Relaxed structures: Pnma Cr3C(001) on P21/c HfO2(10-1)

1 cell of Cr3C(001) on 1 of HfO2(10-1), with [100] along [010]; the film is strained by +2.2% and −0.3% in the plane and −1.2% along its normal. The learned potential PET-MAD placed the film on the substrate, for up to three pairs of terminations. DFT then relaxed up to 6 Å on each side of the interface, with the rest of the substrate held and the rest of the film rigid, and the same atoms of each slab alone.

The interface (12 C, 36 Cr, 20 Hf and 40 O atoms), relaxed in r2SCAN+rVV10:
108
Lattice="5.1704 0 0 0 6.7011 0 0 0 46.08" pbc="T T F"
O 4.761 5.865 6.766
Hf 4.998 0.942 7.703
O 3.947 2.889 7.673
O 1.231 2.549 7.887
Hf 0.091 4.399 8.081
O 0.968 6.367 8.725
O 3.497 0.722 8.933
Hf 2.743 2.687 9.372
O 3.851 4.677 9.576
O 1.332 4.205 9.914
Hf 2.378 6.146 10.126
O 1.713 1.393 10.654
O 4.292 2.514 10.847
Hf 4.954 4.398 11.49
O 3.93 6.389 11.643
O 1.254 5.922 11.912
Hf 0.209 1.22 12.018
O 0.848 3.136 12.682
O 3.433 4.235 12.845
Hf 2.799 6.173 13.48
O 3.837 1.446 13.62
O 1.334 0.967 13.882
Hf 2.371 2.941 14.023
O 1.737 4.879 14.657
O 4.323 5.977 14.82
Hf 4.956 1.214 15.454
O 3.919 3.188 15.594
O 1.252 2.709 15.857
Hf 0.214 4.683 15.997
O 0.848 6.621 16.631
O 3.433 1.018 16.794
Hf 2.799 2.956 17.428
O 3.837 4.93 17.569
O 1.334 4.452 17.831
Hf 2.371 6.426 17.971
O 1.737 1.662 18.606
O 4.323 2.761 18.768
Hf 4.956 4.698 19.403
O 3.919 6.673 19.543
O 1.252 6.194 19.806
Hf 0.214 1.467 19.946
O 0.848 3.404 20.58
O 3.433 4.503 20.743
Hf 2.795 6.435 21.38
O 3.839 1.713 21.53
O 1.327 1.232 21.782
Hf 2.369 3.208 21.93
O 1.714 5.133 22.532
O 4.26 6.264 22.78
Hf 4.974 1.484 23.363
O 3.932 3.433 23.516
O 1.295 2.95 23.779
Hf 0.21 4.931 23.905
O 0.896 0.166 24.461
O 3.564 1.364 24.901
Hf 2.846 3.274 25.418
O 3.844 5.181 25.42
O 1.304 4.672 25.701
Hf 2.407 6.626 25.783
O 1.391 1.962 26.48
Cr 1.035 3.675 27.521
Cr 4.731 5.539 27.548
Cr 4.827 1.599 27.555
C 3.421 0.242 27.732
Cr 2.18 1.573 28.323
Cr 3.774 3.552 28.332
Cr 2.198 5.61 28.457
C 0.669 0.183 28.758
C 1.893 3.59 29.307
Cr 4.006 0.273 29.679
Cr 0.312 2.295 29.724
Cr 0.301 4.878 29.741
Cr 1.389 0.277 30.589
Cr 2.906 2.333 30.562
Cr 2.897 4.878 30.554
C 4.478 3.595 30.956
C 3.195 0.254 31.553
Cr 4.734 1.547 31.945
Cr 1.1 3.604 31.944
Cr 4.733 5.663 31.943
Cr 2.15 1.533 32.767
Cr 3.704 3.606 32.794
Cr 2.15 5.679 32.766
C 0.6 0.255 33.146
C 1.896 3.606 33.789
Cr 3.962 0.256 34.142
Cr 0.346 2.33 34.17
Cr 0.346 4.881 34.17
Cr 1.391 0.258 34.992
Cr 2.916 2.319 35.004
Cr 2.916 4.894 35.003
C 4.464 3.608 35.374
C 3.175 0.255 35.968
Cr 4.756 1.53 36.39
Cr 1.088 3.606 36.37
Cr 4.756 5.684 36.385
Cr 2.194 1.541 37.219
Cr 3.651 3.609 37.245
Cr 2.194 5.673 37.221
C 0.582 0.255 37.613
C 1.818 3.608 38.222
Cr 3.961 0.255 38.643
Cr 0.309 2.266 38.6
Cr 0.306 4.949 38.599
Cr 2.933 2.237 39.254
C 4.307 3.607 39.313
Cr 2.93 4.973 39.257
Cr 1.507 0.258 39.364

The strained slab of Pnma Cr3C(001) alone (12 C and 36 Cr atoms), relaxed in r2SCAN+rVV10:
48
Lattice="5.1704 0 0 0 6.7011 0 0 0 25.6" pbc="T T F"
C 3.489 0.114 6.922
Cr 1.168 3.464 6.921
Cr 4.847 1.505 7.014
Cr 4.847 5.423 7.014
Cr 2.307 1.431 7.662
Cr 2.307 5.498 7.662
Cr 3.877 3.464 7.826
C 0.8 0.114 8.066
C 1.977 3.464 8.678
Cr 4.106 0.114 9.043
Cr 0.419 2.143 9.081
Cr 0.419 4.786 9.08
Cr 1.48 0.114 9.93
Cr 2.981 2.165 9.904
Cr 2.981 4.763 9.903
C 4.549 3.464 10.257
C 3.286 0.114 10.898
Cr 4.819 1.402 11.289
Cr 1.18 3.464 11.273
Cr 4.819 5.526 11.289
Cr 2.232 1.391 12.098
Cr 3.785 3.465 12.126
Cr 2.231 5.537 12.098
C 0.681 0.113 12.478
C 1.978 3.464 13.121
Cr 4.044 0.114 13.474
Cr 0.428 2.188 13.502
Cr 0.428 4.74 13.502
Cr 1.472 0.117 14.324
Cr 2.997 2.177 14.336
Cr 2.998 4.753 14.335
C 4.546 3.466 14.706
C 3.257 0.114 15.299
Cr 4.838 1.388 15.722
Cr 1.17 3.465 15.702
Cr 4.838 5.542 15.717
Cr 2.275 1.399 16.55
Cr 3.733 3.467 16.576
Cr 2.275 5.531 16.553
C 0.664 0.113 16.945
C 1.9 3.467 17.554
Cr 0.391 2.124 17.932
Cr 0.388 4.807 17.931
Cr 4.043 0.113 17.975
Cr 3.015 2.095 18.586
C 4.388 3.465 18.645
Cr 3.012 4.831 18.589
Cr 1.589 0.116 18.695

The interface (12 C, 36 Cr, 20 Hf and 40 O atoms), relaxed in r2SCAN+rVV10:
108
Lattice="5.1704 0 0 0 6.7011 0 0 0 48" pbc="T T F"
O 4.761 5.865 7.421
O 3.947 2.889 8.328
Hf 4.998 0.942 8.357
O 1.231 2.549 8.541
Hf 0.091 4.399 8.736
O 0.968 6.367 9.38
O 3.497 0.722 9.587
Hf 2.743 2.687 10.027
O 3.851 4.677 10.231
O 1.332 4.205 10.568
Hf 2.378 6.146 10.781
O 1.713 1.393 11.308
O 4.292 2.514 11.501
Hf 4.954 4.398 12.145
O 3.93 6.389 12.297
O 1.254 5.922 12.566
Hf 0.209 1.22 12.673
O 0.848 3.136 13.337
O 3.433 4.235 13.5
Hf 2.799 6.173 14.134
O 3.837 1.446 14.274
O 1.334 0.967 14.537
Hf 2.371 2.941 14.677
O 1.737 4.879 15.311
O 4.323 5.977 15.474
Hf 4.956 1.214 16.109
O 3.919 3.188 16.249
O 1.252 2.709 16.511
Hf 0.214 4.683 16.651
O 0.848 6.621 17.286
O 3.433 1.018 17.449
Hf 2.799 2.956 18.083
O 3.837 4.93 18.223
O 1.334 4.452 18.486
Hf 2.371 6.426 18.626
O 1.737 1.662 19.26
O 4.323 2.761 19.423
Hf 4.956 4.698 20.057
O 3.919 6.673 20.198
O 1.252 6.194 20.46
Hf 0.214 1.467 20.6
O 0.848 3.404 21.235
O 3.433 4.503 21.398
Hf 2.788 6.433 22.04
O 3.844 1.717 22.202
O 1.318 1.228 22.431
Hf 2.356 3.208 22.587
O 1.661 5.125 23.129
O 4.162 6.29 23.536
Hf 4.981 1.506 24.024
O 3.904 3.426 24.225
O 1.277 2.956 24.395
Hf 0.228 4.925 24.561
O 0.971 0.153 24.99
O 3.85 1.421 25.866
O 3.903 5.269 26.124
Hf 2.918 3.337 26.184
O 1.336 4.691 26.337
Hf 2.4 0.007 26.378
O 1.386 1.91 26.942
Cr 4.715 1.458 27.825
Cr 0.785 3.502 28.017
Cr 4.258 5.506 28.114
Cr 1.983 1.356 28.743
Cr 2.014 5.485 28.837
Cr 3.599 3.431 28.916
C 0.364 0.108 29.136
C 1.696 3.501 29.754
Cr 3.753 0.234 30.148
Cr 0.165 2.176 30.227
Cr 0.127 4.83 30.196
Cr 1.177 0.174 31.003
Cr 2.692 2.236 31.015
Cr 2.707 4.819 30.984
C 4.266 3.504 31.369
C 2.975 0.174 32.019
Cr 4.525 1.465 32.407
Cr 0.892 3.523 32.38
Cr 4.524 5.588 32.386
Cr 1.933 1.45 33.208
Cr 3.486 3.524 33.236
Cr 1.932 5.596 33.208
C 0.382 0.172 33.588
C 1.679 3.523 34.23
Cr 3.744 0.174 34.584
Cr 0.128 2.248 34.612
Cr 0.129 4.799 34.611
Cr 1.159 0.173 35.445
Cr 2.712 2.248 35.417
Cr 2.715 4.799 35.416
C 4.263 3.524 35.822
C 2.957 0.172 36.412
Cr 4.531 1.47 36.8
Cr 0.893 3.523 36.81
Cr 4.528 5.579 36.799
Cr 1.997 1.481 37.657
Cr 3.436 3.525 37.687
Cr 1.997 5.567 37.66
C 0.413 0.171 37.9
C 1.632 3.527 38.693
Cr 0.096 2.211 39.002
Cr 0.095 4.844 39
Cr 3.837 0.178 39.059
Cr 1.141 0.178 39.737
Cr 2.75 2.135 39.799
C 4.095 3.527 39.781
Cr 2.748 4.919 39.799
C 2.767 0.179 40.589

The strained slab of Pnma Cr3C(001) alone (12 C and 36 Cr atoms), relaxed in r2SCAN+rVV10:
48
Lattice="5.1704 0 0 0 6.7011 0 0 0 25.6" pbc="T T F"
Cr 0.907 3.501 6.53
Cr 4.289 1.509 6.653
Cr 4.209 5.569 6.662
Cr 1.988 1.505 7.279
Cr 1.948 5.498 7.293
Cr 3.598 3.514 7.436
C 0.404 0.169 7.648
C 1.686 3.499 8.289
Cr 3.743 0.154 8.669
Cr 0.122 2.162 8.667
Cr 0.113 4.848 8.669
Cr 1.145 0.16 9.542
Cr 2.682 2.213 9.521
Cr 2.677 4.802 9.522
C 4.255 3.503 9.861
C 2.953 0.154 10.519
Cr 4.507 1.444 10.909
Cr 0.867 3.507 10.878
Cr 4.51 5.569 10.906
Cr 1.917 1.434 11.713
Cr 3.471 3.507 11.741
Cr 1.917 5.58 11.713
C 0.367 0.156 12.093
C 1.664 3.507 12.736
Cr 3.729 0.157 13.089
Cr 0.113 2.231 13.117
Cr 0.113 4.782 13.117
Cr 1.144 0.156 13.95
Cr 2.697 2.232 13.922
Cr 2.7 4.782 13.921
C 4.248 3.508 14.327
C 2.942 0.156 14.917
Cr 4.516 1.453 15.305
Cr 0.878 3.507 15.315
Cr 4.513 5.562 15.304
Cr 1.982 1.464 16.162
Cr 3.421 3.508 16.192
Cr 1.982 5.551 16.165
C 0.398 0.154 16.405
C 1.617 3.51 17.198
Cr 0.081 2.195 17.507
Cr 0.08 4.827 17.505
Cr 3.822 0.161 17.564
Cr 1.126 0.162 18.242
Cr 2.735 2.119 18.304
C 4.08 3.51 18.285
Cr 2.733 4.902 18.304
C 2.752 0.162 19.094

The interface (12 C, 36 Cr, 20 Hf and 40 O atoms), relaxed in r2SCAN+rVV10:
108
Lattice="5.1704 0 0 0 6.7011 0 0 0 46.08" pbc="T T F"
O 4.761 5.865 6.713
Hf 4.998 0.942 7.65
O 3.947 2.889 7.62
O 1.231 2.549 7.834
Hf 0.091 4.399 8.028
O 0.968 6.367 8.672
O 3.497 0.722 8.88
Hf 2.743 2.687 9.319
O 3.851 4.677 9.523
O 1.332 4.205 9.86
Hf 2.378 6.146 10.073
O 1.713 1.393 10.6
O 4.292 2.514 10.794
Hf 4.954 4.398 11.437
O 3.93 6.389 11.59
O 1.254 5.922 11.858
Hf 0.209 1.22 11.965
O 0.848 3.136 12.629
O 3.433 4.235 12.792
Hf 2.799 6.173 13.426
O 3.837 1.446 13.567
O 1.334 0.967 13.829
Hf 2.371 2.941 13.969
O 1.737 4.879 14.604
O 4.323 5.977 14.766
Hf 4.956 1.214 15.401
O 3.919 3.188 15.541
O 1.252 2.709 15.804
Hf 0.214 4.683 15.944
O 0.848 6.621 16.578
O 3.433 1.018 16.741
Hf 2.799 2.956 17.375
O 3.837 4.93 17.515
O 1.334 4.452 17.778
Hf 2.371 6.426 17.918
O 1.737 1.662 18.553
O 4.323 2.761 18.715
Hf 4.956 4.698 19.35
O 3.919 6.673 19.49
O 1.252 6.194 19.753
Hf 0.214 1.467 19.893
O 0.848 3.404 20.527
O 3.433 4.503 20.69
Hf 2.803 6.438 21.328
O 3.839 1.722 21.47
O 1.337 1.242 21.732
Hf 2.368 3.218 21.879
O 1.744 5.146 22.509
O 4.327 6.245 22.655
Hf 4.97 1.491 23.287
O 3.927 3.452 23.452
O 1.266 2.982 23.738
Hf 0.21 4.937 23.859
O 0.849 0.17 24.423
O 3.456 1.323 24.678
Hf 2.885 3.274 25.341
O 3.812 5.251 25.294
Hf 2.378 6.67 25.709
O 1.298 4.726 25.788
O 1.594 1.817 26.493
C 4.481 3.178 26.835
Cr 4.785 5.261 27.274
Cr 4.897 1.327 27.517
Cr 1.111 3.399 27.586
C 3.485 6.694 27.693
Cr 2.206 1.3 28.365
Cr 2.251 5.33 28.395
Cr 3.775 3.368 28.553
C 0.708 6.578 28.61
C 1.891 3.353 29.402
Cr 4.069 0.009 29.633
Cr 0.334 4.694 29.735
Cr 0.367 2.041 29.752
Cr 1.433 0.025 30.515
Cr 2.923 2.06 30.587
Cr 2.903 4.686 30.578
C 4.474 3.367 30.894
C 3.219 0.024 31.517
Cr 4.763 1.308 31.93
Cr 1.11 3.382 31.924
Cr 4.764 5.44 31.933
Cr 2.172 1.3 32.752
Cr 3.725 3.373 32.78
Cr 2.171 5.446 32.752
C 0.621 0.022 33.132
C 1.918 3.373 33.775
Cr 3.984 0.023 34.128
Cr 0.368 2.097 34.156
Cr 0.368 4.649 34.156
Cr 1.404 0.033 34.983
Cr 2.934 2.077 35.001
Cr 2.937 4.67 34.974
C 4.485 3.369 35.342
C 3.174 0.009 35.953
Cr 1.109 3.373 36.334
Cr 4.772 1.287 36.405
Cr 4.78 5.47 36.373
Cr 2.212 1.293 37.248
Cr 3.665 3.397 37.208
Cr 2.172 5.408 37.203
C 0.619 6.691 37.645
C 1.852 3.437 38.22
Cr 0.378 2.012 38.496
Cr 0.143 4.608 38.52
Cr 4.034 0.02 38.655
Cr 3.234 2.11 39.093
Cr 2.741 4.884 39.362
Cr 1.64 6.566 39.362

The strained slab of Pnma Cr3C(001) alone (12 C and 36 Cr atoms), relaxed in r2SCAN+rVV10:
48
Lattice="5.1704 0 0 0 6.7011 0 0 0 25.6" pbc="T T F"
C 4.809 3.375 6.613
C 3.414 0.025 7.314
Cr 4.734 1.457 7.319
Cr 1.314 3.376 7.35
Cr 4.734 5.293 7.318
Cr 2.235 1.325 8.077
Cr 2.235 5.427 8.078
Cr 3.754 3.376 8.206
C 0.712 0.025 8.393
C 1.917 3.375 9.223
Cr 4.05 0.024 9.431
Cr 0.35 2.042 9.463
Cr 0.349 4.708 9.462
Cr 1.411 0.025 10.289
Cr 2.932 2.058 10.332
Cr 2.933 4.693 10.332
C 4.49 3.374 10.639
C 3.226 0.027 11.283
Cr 4.775 1.314 11.674
Cr 1.128 3.376 11.652
Cr 4.774 5.442 11.676
Cr 2.177 1.304 12.489
Cr 3.73 3.377 12.517
Cr 2.176 5.45 12.489
C 0.626 0.026 12.868
C 1.923 3.377 13.511
Cr 3.989 0.027 13.865
Cr 0.373 2.101 13.892
Cr 0.373 4.652 13.892
Cr 1.409 0.037 14.72
Cr 2.939 2.081 14.737
Cr 2.942 4.674 14.71
C 4.49 3.373 15.079
C 3.179 0.013 15.69
Cr 4.777 1.291 16.141
Cr 1.114 3.377 16.07
Cr 4.785 5.474 16.109
Cr 3.67 3.401 16.944
Cr 2.177 5.412 16.939
Cr 2.216 1.297 16.985
C 0.624 6.695 17.381
C 1.857 3.441 17.957
Cr 0.383 2.016 18.233
Cr 0.148 4.612 18.257
Cr 4.039 0.024 18.391
Cr 3.239 2.114 18.829
Cr 2.747 4.888 19.099
Cr 1.645 6.57 19.098
